Relaxed point defects in AgMg2AlTe4 (I-42m)

Each is one defect in a periodic cell, named by the atoms that it adds and removes. Nearby atoms may have rearranged, and its site needn't be the most stable one. Unless it was free, the lattice is the bulk crystal's, which may come from another functional.

One Te vacancy (Ag6Al6Mg12Te23, charge +2), relaxed in r2SCAN+rVV10:
47
Lattice="3.2011 -9.6032 -6.2068 3.2011 9.6032 -6.2068 9.6032 -3.2011 6.2068" pbc="T T T"
Mg 6.456 -3.25 -9.324
Te 7.953 -4.924 -7.764
Te 4.851 -1.547 -7.795
Te 11.239 -1.587 -7.687
Te 4.835 4.835 -7.702
Al 6.411 -6.397 -6.267
Ag 9.591 -3.324 -6.225
Ag 3.208 -3.207 -6.162
Al 5.965 -0.429 -5.807
Te 14.317 -1.558 -4.76
Te 4.843 7.91 -4.776
Te 7.975 -7.794 -4.7
Te 11.324 -4.857 -4.698
Te 5.03 -4.787 -4.723
Te 7.979 -1.546 -4.731
Te 11.285 1.459 -4.716
Te 4.818 1.554 -4.714
Te 7.862 4.868 -4.727
Mg 6.872 -9.958 -3.582
Mg 2.86 -5.91 -3.616
Mg 9.71 -6.379 -3.07
Mg 12.753 -3.126 -3.093
Mg 3.138 0.022 -3.053
Mg 9.574 0.047 -3.061
Mg 6.458 3.136 -3.081
Mg 12.774 3.2 -3.11
Mg 9.594 6.345 -3.098
Mg 6.463 -3.154 -2.998
Te 11.156 -8.094 -1.472
Te 8.173 -4.694 -1.524
Te 4.716 -1.645 -1.487
Te 11.095 -1.646 -1.498
Te 1.64 1.703 -1.482
Te 11.117 4.698 -1.507
Te 8.067 1.653 -1.435
Al 9.592 -9.629 -0.062
Al 3.183 -3.214 -0.069
Al 9.625 -3.172 0.03
Ag 12.705 0.016 -0.011
Al 9.615 3.199 0.015
Ag 6.371 -0.002 0.075
Ag 6.793 -6.02 0.399
Te 11.134 -4.726 1.518
Te 8.054 -1.704 1.525
Te 11.124 1.69 1.527
Mg 9.587 -0.004 3.081
Ag 9.584 -3.213 6.134

One Te vacancy (Ag6Al6Mg12Te23, charge -2), loosely relaxed in r2SCAN+rVV10:
47
Lattice="3.2011 -9.6032 -6.2068 3.2011 9.6032 -6.2068 9.6032 -3.2011 6.2068" pbc="T T T"
Ag 6.406 -0.044 -12.198
Mg 6.374 -3.094 -9.335
Mg 7.002 2.62 -8.432
Te 7.865 -4.851 -7.725
Te 4.697 -1.654 -7.672
Te 11.309 -1.51 -7.737
Te 5.055 4.825 -7.718
Al 6.206 0.408 -6.697
Al 6.388 -6.383 -6.153
Ag 9.494 -3.074 -6.217
Al 12.883 -0.108 -6.128
Al 6.414 6.437 -6.122
Ag 3.219 -3.411 -6.049
Te 7.747 -1.281 -4.954
Te 8.017 4.718 -4.88
Te 7.991 -7.944 -4.762
Te 11.221 -4.838 -4.788
Te 11.248 1.535 -4.842
Te 4.735 1.54 -4.669
Te 4.839 -5.081 -4.491
Te 14.457 -1.445 -4.481
Te 5.063 8.053 -4.481
Mg 6.419 -3.112 -3.289
Mg 9.547 -0.028 -3.264
Mg 6.33 3.23 -3.181
Mg 9.582 6.325 -3.17
Mg 9.585 -6.371 -3.111
Mg 12.82 -3.237 -3.145
Mg 3.132 0.01 -3.056
Mg 12.836 3.074 -3.11
Mg 6.477 -8.961 -2.576
Te 8.048 -4.651 -1.552
Te 11.125 -1.627 -1.574
Te 8.084 1.706 -1.592
Te 11.099 -8.109 -1.494
Te 4.721 -1.684 -1.522
Te 11.196 4.726 -1.489
Te 1.618 1.674 -1.423
Ag 6.214 -6.936 -0.783
Al 9.627 -3.188 -0.064
Ag 6.455 -0.016 -0.077
Ag 12.822 0.083 -0.049
Al 9.576 3.227 -0.046
Te 11.102 -4.748 1.495
Te 8.103 -1.688 1.492
Te 11.103 1.72 1.474
Mg 9.617 0.013 3.114

One Te vacancy (Ag6Al6Mg12Te23, charge +1, atomic moments summing to 0.4 μB), relaxed in r2SCAN+rVV10:
47
Lattice="3.2011 -9.6032 -6.2068 3.2011 9.6032 -6.2068 9.6032 -3.2011 6.2068" pbc="T T T"
Mg 6.409 -3.292 -9.349
Te 5.066 -1.348 -7.964
Te 7.962 -4.938 -7.803
Te 4.872 4.795 -7.751
Te 11.253 -1.539 -7.728
Al 6.433 -6.373 -6.264
Ag 9.568 -3.293 -6.263
Ag 3.493 -2.84 -6.128
Al 5.449 -0.951 -5.393
Te 11.292 -4.864 -4.753
Te 14.264 -1.557 -4.79
Te 7.972 -1.515 -4.829
Te 4.818 1.536 -4.78
Te 4.839 7.855 -4.81
Te 5.059 -4.759 -4.727
Te 11.276 1.438 -4.702
Te 7.854 4.859 -4.701
Te 7.962 -7.726 -4.615
Mg 7.011 -10.085 -3.794
Mg 2.9 -5.957 -3.669
Mg 12.725 -3.174 -3.105
Mg 9.507 -0.017 -3.108
Mg 3.2 0.098 -3.065
Mg 6.405 3.059 -3.136
Mg 12.791 3.173 -3.125
Mg 9.596 6.325 -3.068
Mg 9.752 -6.333 -3.001
Mg 6.539 -3.061 -3.045
Te 8.144 -4.667 -1.48
Te 11.073 -1.657 -1.521
Te 4.728 -1.633 -1.461
Te 11.118 4.651 -1.505
Te 8.024 1.605 -1.447
Te 1.643 1.699 -1.437
Te 11.258 -7.956 -1.347
Al 9.61 -9.572 -0.101
Al 3.193 -3.245 -0.096
Ag 12.725 -0.012 -0.045
Al 9.581 3.153 -0.002
Ag 12.76 6.374 -0.05
Al 9.609 -3.137 0.057
Ag 6.308 0.024 0.183
Ag 6.782 -6.037 0.434
Te 11.101 1.635 1.485
Te 11.118 -4.67 1.558
Te 8.049 -1.671 1.588
Mg 9.578 0.041 3.164

One Te vacancy (Ag6Al6Mg12Te23, charge -1, atomic moments summing to 0.4 μB), loosely relaxed in r2SCAN+rVV10:
47
Lattice="3.2011 -9.6032 -6.2068 3.2011 9.6032 -6.2068 9.6032 -3.2011 6.2068" pbc="T T T"
Ag 6.39 -0.004 -12.357
Mg 6.437 -3.111 -9.267
Mg 9.408 0.397 -9.1
Mg 6.781 3.004 -9.114
Te 11.26 -1.432 -7.814
Te 4.953 4.838 -7.801
Te 7.984 -4.815 -7.685
Te 5.052 -1.355 -7.628
Ag 8.33 1.967 -6.996
Al 6.45 -6.35 -6.198
Ag 3.297 -3.1 -6.24
Ag 9.686 -3.102 -6.194
Ag 3.284 3.257 -6.19
Al 6.388 6.388 -6.19
Al 6.641 0.228 -6.104
Te 11.102 1.556 -4.937
Te 7.962 4.678 -4.944
Te 7.95 -7.894 -4.694
Te 4.892 -4.861 -4.702
Te 11.342 -4.825 -4.684
Te 7.951 -1.556 -4.607
Te 14.4 -1.436 -4.629
Te 4.846 1.532 -4.611
Te 4.964 8.006 -4.624
Mg 12.736 3.098 -3.226
Mg 9.505 6.324 -3.226
Mg 9.608 -6.324 -3.075
Mg 12.893 -3.164 -3.055
Mg 3.162 -0.01 -3.062
Mg 9.674 0 -3.11
Mg 6.419 3.239 -3.112
Mg 6.44 -3.251 -3.031
Te 11.147 4.738 -1.55
Te 11.167 -8.035 -1.49
Te 4.718 -1.68 -1.481
Te 11.171 -1.66 -1.455
Te 1.68 1.714 -1.465
Te 8.118 1.696 -1.495
Te 8.023 -4.81 -1.386
Al 9.616 -9.59 -0.003
Al 9.588 -3.22 -0.034
Ag 6.419 0.007 -0.003
Al 9.638 3.235 0.002
Te 11.117 -4.733 1.499
Te 8.088 -1.689 1.511
Te 11.177 1.732 1.521
Mg 9.617 0.024 3.1

One Te vacancy (Ag6Al6Mg12Te23, charge -3, atomic moments summing to 0.3 μB), loosely relaxed in r2SCAN+rVV10:
47
Lattice="3.2011 -9.6032 -6.2068 3.2011 9.6032 -6.2068 9.6032 -3.2011 6.2068" pbc="T T T"
Ag 6.391 -0.045 -12.195
Mg 6.388 -3.026 -9.309
Mg 7.047 2.509 -8.55
Te 11.273 -1.463 -7.802
Te 5.076 4.747 -7.792
Te 7.878 -4.827 -7.727
Te 4.735 -1.599 -7.621
Ag 9.315 2.578 -6.964
Al 6.292 0.501 -6.644
Al 6.402 -6.375 -6.16
Ag 9.537 -3.054 -6.245
Ag 3.253 3.292 -6.243
Ag 3.227 -3.397 -6.085
Al 12.831 -0.105 -6.128
Al 6.388 6.358 -6.128
Te 7.784 -1.288 -4.926
Te 8.046 4.689 -4.866
Te 7.991 -7.94 -4.766
Te 11.243 -4.818 -4.763
Te 11.213 1.58 -4.848
Te 4.712 1.541 -4.601
Te 4.855 -5.057 -4.515
Te 14.469 -1.43 -4.504
Te 5.066 8.072 -4.512
Mg 6.445 -3.119 -3.278
Mg 9.567 -0.007 -3.249
Mg 6.346 3.24 -3.17
Mg 9.549 6.333 -3.158
Mg 9.576 -6.371 -3.11
Mg 12.867 -3.213 -3.123
Mg 12.839 3.046 -3.096
Mg 3.122 -0.015 -3.02
Mg 6.257 -8.989 -2.694
Te 11.142 -1.615 -1.559
Te 8.09 1.704 -1.559
Te 11.088 -8.108 -1.495
Te 8.042 -4.677 -1.525
Te 4.723 -1.725 -1.519
Te 11.193 4.726 -1.492
Te 1.609 1.686 -1.422
Al 9.632 -3.195 -0.071
Ag 6.436 -0.041 -0.074
Al 9.588 3.238 -0.027
Te 11.093 -4.758 1.506
Te 8.107 -1.699 1.495
Te 11.127 1.742 1.493
Mg 9.614 0.024 3.11

One Mg vacancy (Ag6Al6Mg11Te24, charge -2), relaxed in r2SCAN+rVV10:
47
Lattice="3.2011 -9.6032 -6.2068 3.2011 9.6032 -6.2068 9.6032 -3.2011 6.2068" pbc="T T T"
Mg 6.405 -3.16 -9.317
Mg 9.527 0.084 -9.231
Te 5.051 4.789 -7.85
Te 7.741 1.613 -7.844
Te 7.922 -4.877 -7.72
Te 4.861 -1.535 -7.683
Te 11.277 -1.504 -7.724
Al 6.477 0.031 -6.267
Ag 9.511 3.082 -6.299
Ag 3.31 3.298 -6.304
Al 6.314 6.372 -6.261
Al 6.354 -6.333 -6.157
Ag 9.608 -3.191 -6.215
Ag 3.309 -3.3 -6.122
Ag 15.902 -3.092 -6.11
Al 12.843 -0.067 -6.141
Te 7.919 -7.919 -4.709
Te 11.301 -4.869 -4.686
Te 7.908 -1.538 -4.686
Te 4.884 1.505 -4.725
Te 11.273 1.535 -4.719
Te 7.917 4.888 -4.736
Te 4.881 7.962 -4.716
Te 4.777 -5.071 -4.574
Te 14.423 -1.334 -4.559
Mg 6.312 -3.284 -3.194
Mg 12.908 -3.128 -3.169
Mg 9.595 -6.408 -3.088
Mg 3.207 -0.012 -3.114
Mg 9.63 -0.02 -3.113
Mg 6.396 3.204 -3.135
Mg 9.582 6.391 -3.11
Mg 12.862 3.12 -3.021
Te 11.12 -8.084 -1.482
Te 8.048 -4.724 -1.501
Te 4.726 -1.696 -1.507
Te 11.157 -1.688 -1.491
Te 1.693 1.669 -1.496
Te 8.087 1.679 -1.509
Te 11.144 4.738 -1.491
Al 9.615 -3.224 -0.013
Ag 6.384 -0.006 -0.004
Al 9.611 3.213 0
Te 11.119 -4.758 1.498
Te 8.095 -1.685 1.501
Te 11.145 1.671 1.482
Mg 9.613 0.007 3.128

One Mg vacancy (Ag6Al6Mg11Te24, charge -1, atomic moments summing to 0.6 μB), relaxed in r2SCAN+rVV10:
47
Lattice="3.2011 -9.6032 -6.2068 3.2011 9.6032 -6.2068 9.6032 -3.2011 6.2068" pbc="T T T"
Mg 6.413 -3.174 -9.319
Mg 9.54 0.068 -9.275
Te 7.817 1.635 -7.771
Te 5.022 4.774 -7.831
Te 7.921 -4.874 -7.711
Te 4.858 -1.547 -7.685
Te 11.265 -1.514 -7.731
Al 6.423 0.036 -6.257
Ag 3.288 3.282 -6.282
Al 6.335 6.373 -6.262
Al 6.359 -6.342 -6.169
Ag 9.61 -3.198 -6.21
Al 12.847 -0.08 -6.178
Ag 9.568 3.136 -6.245
Ag 3.298 -3.306 -6.12
Ag 15.895 -3.084 -6.113
Te 7.92 -7.915 -4.711
Te 11.302 -4.874 -4.696
Te 7.904 -1.526 -4.718
Te 4.864 1.513 -4.712
Te 11.279 1.504 -4.727
Te 7.909 4.888 -4.724
Te 4.864 7.958 -4.734
Te 4.779 -5.083 -4.562
Te 14.415 -1.323 -4.543
Mg 6.318 -3.268 -3.193
Mg 12.888 -3.142 -3.173
Mg 9.606 -6.408 -3.092
Mg 3.192 -0.014 -3.1
Mg 9.609 -0.028 -3.109
Mg 12.852 3.138 -3.054
Mg 6.39 3.202 -3.121
Te 11.133 -8.092 -1.484
Te 8.059 -4.719 -1.509
Te 4.728 -1.692 -1.506
Te 11.157 -1.686 -1.499
Te 1.679 1.674 -1.486
Te 8.086 1.679 -1.512
Te 11.148 4.747 -1.489
Al 9.619 -3.214 -0.015
Ag 6.392 -0.004 -0.004
Al 9.612 3.211 -0.008
Te 11.127 -4.759 1.493
Te 8.097 -1.681 1.494
Te 11.149 1.676 1.475
Mg 6.39 -3.206 3.088
Mg 9.62 0.004 3.112

One Al vacancy (Ag6Al5Mg12Te24, charge -3), relaxed in r2SCAN+rVV10:
47
Lattice="3.2011 -9.6032 -6.2068 3.2011 9.6032 -6.2068 9.6032 -3.2011 6.2068" pbc="T T T"
Ag 6.375 -0.012 -12.333
Mg 6.267 -3.126 -9.247
Te 7.911 -4.833 -7.712
Te 11.254 -1.518 -7.721
Te 4.975 -1.422 -7.653
Te 7.836 1.431 -7.656
Te 4.896 4.855 -7.71
Ag 9.524 3.117 -6.343
Al 6.393 -6.342 -6.209
Al 12.778 -0.025 -6.184
Ag 9.513 -3.119 -6.067
Ag 3.308 3.138 -6.048
Te 7.945 -7.918 -4.757
Te 11.272 -4.885 -4.751
Te 7.837 -1.429 -4.754
Te 4.968 1.42 -4.751
Te 4.874 -4.821 -4.719
Te 11.255 1.504 -4.689
Te 7.911 4.854 -4.7
Te 4.898 7.908 -4.668
Te 14.304 -1.502 -4.649
Mg 6.543 -3.141 -3.166
Mg 9.564 -0.182 -3.155
Mg 6.24 3.143 -3.165
Mg 6.335 -9.462 -3.052
Mg 9.598 -6.389 -3.118
Mg 3.274 0.137 -3.142
Mg 12.824 3.169 -3.11
Mg 9.569 6.4 -3.11
Mg 3.357 -6.455 -3.047
Mg 12.865 -3.34 -3.035
Te 8.097 1.678 -1.587
Te 11.098 -8.093 -1.494
Te 8.096 -4.741 -1.459
Te 4.713 -1.702 -1.536
Te 11.19 -1.685 -1.469
Te 1.644 1.682 -1.457
Te 11.126 4.717 -1.505
Ag 12.862 -6.318 -0.185
Ag 6.424 -0.009 -0.084
Al 3.203 -3.199 0.001
Al 9.664 -3.215 0
Al 9.571 3.167 -0.028
Te 11.16 -4.727 1.535
Te 8.091 -1.689 1.494
Te 11.12 1.671 1.465
Mg 9.609 0.015 3.107

One Al vacancy (Ag6Al5Mg12Te24, charge -2, atomic moments summing to 0.6 μB), relaxed in r2SCAN+rVV10:
47
Lattice="3.2011 -9.6032 -6.2068 3.2011 9.6032 -6.2068 9.6032 -3.2011 6.2068" pbc="T T T"
Ag 6.378 -0.004 -12.334
Mg 6.281 -3.102 -9.254
Te 7.903 -4.84 -7.729
Te 11.256 -1.505 -7.721
Te 4.901 4.835 -7.704
Te 4.984 -1.412 -7.629
Te 7.855 1.413 -7.644
Al 6.393 -6.353 -6.212
Al 12.791 -0.02 -6.186
Al 6.395 6.389 -6.192
Ag 9.507 -3.115 -6.143
Ag 3.305 3.117 -6.093
Te 7.947 -7.916 -4.763
Te 11.253 -4.867 -4.75
Te 4.862 -4.839 -4.721
Te 7.851 -1.389 -4.728
Te 4.983 1.371 -4.722
Te 11.269 1.53 -4.708
Te 7.923 4.841 -4.712
Te 4.899 7.913 -4.673
Te 14.299 -1.513 -4.647
Mg 6.456 -3.124 -3.165
Mg 6.294 3.146 -3.152
Mg 6.348 -9.469 -3.072
Mg 9.591 -6.396 -3.119
Mg 9.606 -0.09 -3.121
Mg 3.233 0.085 -3.117
Mg 12.827 3.174 -3.099
Mg 9.566 6.392 -3.105
Mg 3.338 -6.482 -3.047
Mg 12.869 -3.349 -3.04
Te 8.097 1.682 -1.553
Te 11.104 -8.087 -1.499
Te 8.076 -4.71 -1.508
Te 4.698 -1.696 -1.51
Te 11.184 -1.703 -1.474
Te 1.644 1.684 -1.465
Te 11.132 4.723 -1.499
Ag 6.349 -6.475 -0.153
Ag 12.865 -6.328 -0.173
Ag 6.425 -0.014 -0.066
Al 9.636 -3.218 0.002
Al 9.586 3.184 -0.018
Te 11.149 -4.74 1.514
Te 8.082 -1.693 1.498
Te 11.138 1.668 1.478
Mg 9.602 0.009 3.103

One interstitial Te atom (Ag6Al6Mg12Te25, charge -2), loosely relaxed in r2SCAN+rVV10:
49
Lattice="3.2011 -9.6032 -6.2068 3.2011 9.6032 -6.2068 9.6032 -3.2011 6.2068" pbc="T T T"
Mg 6.364 -3.155 -9.432
Mg 6.395 3.155 -9.355
Mg 9.852 -0.169 -9.166
Te 7.796 -4.838 -7.787
Te 4.985 -1.367 -7.812
Te 8.034 1.54 -7.736
Te 4.881 4.887 -7.735
Te 10.866 -1.945 -7.104
Al 6.115 -6.249 -6.354
Al 6.464 0.087 -6.218
Al 6.383 6.412 -6.188
Ag 3.57 -2.822 -5.997
Ag 9.179 -3.596 -5.719
Te 7.579 -7.755 -4.933
Te 14.351 -1.495 -4.859
Te 11.348 1.504 -4.811
Te 4.9 1.593 -4.72
Te 7.96 4.945 -4.679
Te 4.913 7.993 -4.713
Te 11.265 -5.12 -4.612
Te 4.877 -4.772 -4.578
Te 7.769 -1.468 -4.547
Mg 12.842 -3.219 -3.333
Mg 9.683 0.004 -3.18
Te 9.528 -9.714 -3.068
Mg 9.677 -6.857 -3.1
Mg 6.411 3.266 -3.083
Mg 3.245 0.129 -3.005
Mg 9.454 6.661 -2.984
Mg 6.446 -3.25 -2.905
Te 11.253 -1.724 -1.655
Te 1.476 1.807 -1.692
Te 8.263 -4.906 -1.644
Te 8.092 1.651 -1.55
Te 11.081 4.759 -1.604
Te 4.726 -1.647 -1.425
Te 11.51 -7.738 -1.095
Al 9.618 -9.62 -0.33
Al 9.837 -3.392 -0.186
Al 9.613 3.205 -0.074
Ag 6.46 -6.32 0.002
Ag 12.779 0.007 -0.045
Ag 6.418 0.077 0.094
Te 8.279 -1.969 1.21
Te 11.069 1.647 1.453
Te 11.261 -4.663 1.611
Mg 9.607 -6.39 3.021
Mg 9.22 0.118 3.013
Ag 9.637 -3.212 6.098

One interstitial Te atom (Ag6Al6Mg12Te25, charge -1, atomic moments summing to 0.6 μB), relaxed in r2SCAN+rVV10:
49
Lattice="3.2011 -9.6032 -6.2068 3.2011 9.6032 -6.2068 9.6032 -3.2011 6.2068" pbc="T T T"
Mg 6.4 -3.207 -9.415
Mg 9.626 -0.234 -9.407
Mg 6.465 3.151 -9.266
Te 10.401 -2.412 -7.896
Te 5.047 -1.374 -7.791
Te 8.108 1.487 -7.774
Te 4.838 4.867 -7.806
Te 7.789 -4.942 -7.748
Al 6.229 -6.434 -6.302
Al 6.52 0.106 -6.23
Ag 3.187 3.279 -6.18
Ag 3.716 -2.695 -5.784
Ag 9.205 -3.594 -5.705
Te 7.967 4.821 -4.963
Te 7.767 -7.944 -4.856
Te 4.741 7.923 -4.94
Te 14.387 -1.513 -4.719
Te 4.953 1.617 -4.747
Te 11.368 1.583 -4.73
Te 11.231 -5.081 -4.572
Te 4.958 -4.882 -4.597
Te 7.894 -1.431 -4.593
Mg 12.795 -3.232 -3.196
Mg 9.702 0.052 -3.106
Mg 3.259 0.153 -3.103
Mg 6.465 3.343 -3.147
Mg 9.661 -6.875 -2.987
Mg 6.482 -3.216 -3.018
Te 9.408 -9.833 -2.267
Te 1.509 1.745 -1.66
Te 8.284 -4.8 -1.65
Te 4.696 -1.67 -1.571
Te 11.238 -1.657 -1.557
Te 8.065 1.697 -1.564
Te 10.959 4.785 -1.604
Te 11.728 -7.532 -1.137
Ag 6.573 -6.383 -0.164
Al 3.156 -3.212 -0.105
Al 9.711 -3.228 -0.12
Ag 6.379 0.012 -0.047
Al 9.568 3.209 -0.031
Al 10.097 -9.173 0.119
Te 8.108 -1.776 1.301
Te 11.015 1.647 1.503
Te 11.162 -4.594 1.585
Mg 6.205 -3.115 2.984
Mg 9.577 -6.289 3.118
Mg 9.227 0.092 3.141
Ag 9.501 -3.174 5.997

One interstitial Ag atom (Ag7Al6Mg12Te24, charge +1), relaxed in r2SCAN+rVV10:
49
Lattice="3.2011 -9.6032 -6.2068 3.2011 9.6032 -6.2068 9.6032 -3.2011 6.2068" pbc="T T T"
Mg 6.401 -3.187 -9.352
Mg 9.543 0.013 -9.302
Mg 6.399 3.205 -9.307
Te 7.919 -4.886 -7.77
Te 11.242 -1.56 -7.659
Te 4.902 -1.505 -7.749
Te 7.922 1.546 -7.695
Te 4.887 4.885 -7.713
Al 6.342 -6.35 -6.308
Al 6.398 0.013 -6.22
Al 12.796 0.007 -6.154
Ag 3.216 3.215 -6.207
Ag 9.594 3.208 -6.195
Ag 9.496 -3.302 -6.127
Ag 3.299 -3.096 -6.142
Te 7.847 -7.838 -4.698
Te 4.877 -4.883 -4.717
Te 11.301 -4.872 -4.718
Te 7.929 -1.501 -4.72
Te 14.346 -1.521 -4.72
Te 4.875 1.518 -4.721
Te 11.266 1.535 -4.7
Te 7.921 4.881 -4.705
Te 4.893 7.928 -4.722
Ag 9.605 -9.614 -3.239
Mg 9.603 -6.336 -3.113
Mg 6.397 -3.174 -3.127
Mg 12.816 -3.184 -3.117
Mg 3.226 -0.018 -3.122
Mg 9.589 0.012 -3.093
Mg 6.416 3.17 -3.123
Mg 12.804 3.194 -3.096
Mg 9.614 6.343 -3.098
Te 11.155 -8.035 -1.453
Te 8.047 -4.723 -1.513
Te 4.749 -1.663 -1.481
Te 11.151 -1.654 -1.52
Te 1.67 1.639 -1.521
Te 8.046 1.651 -1.47
Te 11.132 4.706 -1.487
Al 9.666 -3.248 -0.101
Al 3.213 -3.199 -0.011
Al 9.595 3.183 -0.013
Ag 12.802 6.386 0.001
Ag 6.384 0.001 0.099
Te 11.114 -4.729 1.495
Te 8.156 -1.755 1.502
Te 11.124 1.679 1.487
Mg 9.652 0.001 3.099

One interstitial Mg atom (Ag6Al6Mg13Te24, charge +1, atomic moments summing to 0.5 μB), loosely relaxed in r2SCAN+rVV10:
49
Lattice="3.2011 -9.6032 -6.2068 3.2011 9.6032 -6.2068 9.6032 -3.2011 6.2068" pbc="T T T"
Mg 6.562 -3.199 -9.128
Te 4.829 -1.544 -7.747
Te 11.273 -1.458 -7.719
Te 7.894 1.522 -7.724
Te 4.838 4.904 -7.713
Te 8.036 -4.961 -7.63
Ag 9.661 -3.165 -6.262
Al 6.355 -0.022 -6.273
Al 6.487 -6.464 -6.151
Ag 3.26 -3.258 -6.191
Ag 9.57 3.157 -6.221
Al 6.377 6.398 -6.196
Ag 15.947 -3.241 -6.123
Te 7.826 -1.627 -4.831
Te 4.776 1.474 -4.829
Te 8.03 -7.955 -4.657
Te 4.927 -4.931 -4.704
Te 11.272 -4.775 -4.667
Te 14.334 -1.464 -4.704
Te 11.299 1.558 -4.716
Te 7.93 4.885 -4.732
Te 4.871 7.899 -4.672
Mg 9.497 -0.03 -3.418
Mg 6.243 3.216 -3.302
Mg 6.386 -9.572 -3.125
Mg 3.197 -6.362 -3.091
Mg 9.661 -6.36 -3.09
Mg 6.394 -3.234 -3.09
Mg 12.853 -3.142 -3.127
Mg 3.235 -0.044 -3.108
Mg 12.77 3.255 -3.078
Mg 9.524 6.452 -3.104
Te 7.931 1.609 -1.82
Te 10.998 -1.615 -1.553
Te 11.146 -8.066 -1.484
Te 8.065 -4.749 -1.48
Te 4.73 -1.719 -1.488
Te 11.105 4.827 -1.541
Te 1.782 1.515 -1.348
Ag 6.412 0.011 -0.084
Al 9.607 -9.566 -0.002
Al 9.606 -3.278 0.012
Ag 12.754 0.047 -0.03
Mg 9.598 0.335 0.008
Al 9.576 3.292 -0.003
Te 11.154 -4.756 1.488
Te 8.182 -1.612 1.536
Te 11.296 1.558 1.826
Mg 9.738 -0.075 3.429

One interstitial Al atom (Ag6Al7Mg12Te24, charge +3), relaxed in r2SCAN+rVV10:
49
Lattice="3.2011 -9.6032 -6.2068 3.2011 9.6032 -6.2068 9.6032 -3.2011 6.2068" pbc="T T T"
Mg 6.402 -3.206 -9.357
Mg 9.349 0.022 -9.302
Te 7.96 -4.917 -7.81
Te 4.891 -1.502 -7.8
Te 11.338 -1.447 -7.841
Te 7.876 1.601 -7.684
Te 4.914 4.9 -7.732
Al 6.358 -6.332 -6.373
Al 6.364 0.018 -6.256
Ag 15.965 -3.262 -6.17
Ag 3.27 3.249 -6.213
Ag 9.589 3.209 -6.194
Ag 9.447 -3.34 -6.115
Ag 3.357 -3.028 -6.1
Al 12.779 0.03 -6.083
Te 4.908 -4.894 -4.759
Te 11.347 -4.793 -4.774
Te 7.952 -1.475 -4.794
Te 14.358 -1.501 -4.747
Te 4.838 1.483 -4.741
Te 11.227 1.544 -4.698
Te 7.884 4.823 -4.706
Te 4.884 7.886 -4.747
Te 7.884 -7.836 -4.534
Al 9.608 -9.588 -3.325
Mg 6.4 -3.107 -3.186
Mg 3.196 -6.366 -3.128
Mg 9.615 -6.091 -3.108
Mg 12.815 -3.122 -3.106
Mg 3.253 -0.077 -3.132
Mg 9.541 0.013 -3.089
Mg 6.409 3.073 -3.141
Mg 12.807 3.161 -3.101
Mg 9.597 6.134 -3.069
Te 11.056 -8.102 -1.619
Te 7.978 -4.646 -1.477
Te 11.144 -1.592 -1.505
Te 11.156 4.631 -1.45
Te 4.806 -1.64 -1.432
Te 1.727 1.536 -1.441
Te 7.998 1.595 -1.403
Al 9.692 -3.227 -0.154
Al 3.24 -3.21 -0.022
Al 9.582 3.136 0.002
Ag 6.386 -0.017 0.258
Te 11.07 -4.731 1.467
Te 11.138 1.657 1.485
Te 8.133 -1.744 1.693
Mg 9.849 -0.029 3.173

Te in place of one Ag atom (Ag5Al6Mg12Te25, charge +1), loosely relaxed in r2SCAN+rVV10:
48
Lattice="3.2011 -9.6032 -6.2068 3.2011 9.6032 -6.2068 9.6032 -3.2011 6.2068" pbc="T T T"
Mg 6.285 -3.275 -9.333
Te 8 -4.796 -7.768
Te 4.864 -1.508 -7.77
Te 11.287 -1.479 -7.806
Te 4.866 4.824 -7.754
Te 7.887 1.516 -7.694
Ag 9.67 -3.115 -6.251
Al 6.561 -6.242 -6.156
Ag 3.212 -3.127 -6.208
Al 6.372 -0.017 -6.215
Ag 9.596 3.185 -6.227
Te 3.77 -9.039 -5.679
Te 11.234 -4.913 -4.785
Te 7.907 -1.548 -4.754
Te 7.956 -7.911 -4.725
Te 4.893 -4.829 -4.739
Te 4.821 1.481 -4.719
Te 11.212 1.518 -4.703
Te 7.925 4.798 -4.699
Te 14.106 -1.321 -4.605
Te 5.066 7.711 -4.608
Mg 3.222 -0.146 -3.162
Mg 6.377 -9.513 -3.127
Mg 3.271 -6.393 -3.136
Mg 9.611 -6.382 -3.108
Mg 12.698 -3.282 -3.128
Mg 6.427 -3.195 -3.103
Mg 9.558 -0.05 -3.118
Mg 6.378 3.124 -3.118
Mg 12.709 3.181 -3.055
Mg 9.599 6.277 -3.043
Te 1.89 1.873 -1.599
Te 11.144 -8.033 -1.484
Te 8.064 -4.745 -1.507
Te 4.736 -1.71 -1.481
Te 11.094 -1.714 -1.506
Te 8.005 1.579 -1.508
Te 11.1 4.667 -1.406
Al 9.493 -9.504 -0.107
Al 3.267 -3.352 -0.096
Al 9.542 3.125 -0.064
Al 9.585 -3.231 0.004
Ag 12.789 -0.032 -0.039
Ag 6.404 -0.071 0.061
Te 11.062 -4.782 1.521
Te 8.036 -1.777 1.538
Te 11.068 1.598 1.465
Mg 9.465 0.007 3.048
